Relaxed point defects in CdPtRh2O6 (Cmmm)

Each is one defect in a periodic cell, named by the atoms that it adds and removes. Nearby atoms may have rearranged, and its site needn't be the most stable one. Unless it was free, the lattice is the bulk crystal's, which may come from another functional.

One Cd vacancy (Cd7O48Pt8Rh16, net moment 8 μB), relaxed in r2SCAN:
79
Lattice="-7.1846 0 6.224 -7.1846 0 -6.224 0 -10.2374 0" pbc="T T T"
O -7.185 -8.418 -4.612
O -7.185 -1.819 -4.612
Cd -7.185 0 -3.267
O -9.344 -8.902 -3.119
O -5.025 -8.902 -3.119
O -8.63 -6.456 -3.126
O -5.739 -6.456 -3.126
Pt -7.185 -5.119 -3.137
Cd -3.592 -5.119 -3.112
O -8.63 -3.782 -3.126
O -5.739 -3.782 -3.126
O -9.344 -1.336 -3.119
O -5.025 -1.336 -3.119
Pt -3.592 0 -3.112
O -7.185 -8.529 -1.576
Rh -8.973 -7.688 -1.565
Rh -5.396 -7.688 -1.565
O -10.771 -6.838 -1.559
O -3.598 -6.838 -1.559
O -10.771 -3.4 -1.559
O -3.598 -3.4 -1.559
Rh -8.973 -2.549 -1.565
Rh -5.396 -2.549 -1.565
O -7.185 -1.709 -1.576
Rh -12.582 -7.675 -1.545
Rh -1.787 -7.675 -1.545
Rh -12.582 -2.562 -1.545
Rh -1.787 -2.562 -1.545
O -9.338 -8.921 0
O -5.031 -8.921 0
O -12.105 -8.814 0
O -2.264 -8.814 0
O -8.602 -6.476 0
O -5.767 -6.476 0
O -12.915 -6.435 0
O -1.454 -6.435 0
Cd -10.78 -5.119 0
Pt -7.185 -5.119 0
Cd -3.59 -5.119 0
Pt 0 -5.119 0
O -12.915 -3.802 0
O -8.602 -3.761 0
O -5.767 -3.761 0
O -1.454 -3.802 0
O -12.105 -1.423 0
O -2.264 -1.423 0
O -9.338 -1.316 0
O -5.031 -1.316 0
Pt -10.798 0 0
Cd -7.185 0 0
Pt -3.571 0 0
Rh -12.582 -7.675 1.545
Rh -1.787 -7.675 1.545
Rh -12.582 -2.562 1.545
Rh -1.787 -2.562 1.545
O -7.185 -8.529 1.576
Rh -8.973 -7.688 1.565
Rh -5.396 -7.688 1.565
O -10.771 -6.838 1.559
O -3.598 -6.838 1.559
O -10.771 -3.4 1.559
O -3.598 -3.4 1.559
Rh -8.973 -2.549 1.565
Rh -5.396 -2.549 1.565
O -7.185 -1.709 1.576
O -9.344 -8.902 3.119
O -5.025 -8.902 3.119
O -8.63 -6.456 3.126
O -5.739 -6.456 3.126
Pt -7.185 -5.119 3.137
Cd -3.592 -5.119 3.112
O -8.63 -3.782 3.126
O -5.739 -3.782 3.126
O -9.344 -1.336 3.119
O -5.025 -1.336 3.119
Pt -3.592 0 3.112
Cd -7.185 0 3.267
O -7.185 -8.418 4.612
O -7.185 -1.819 4.612
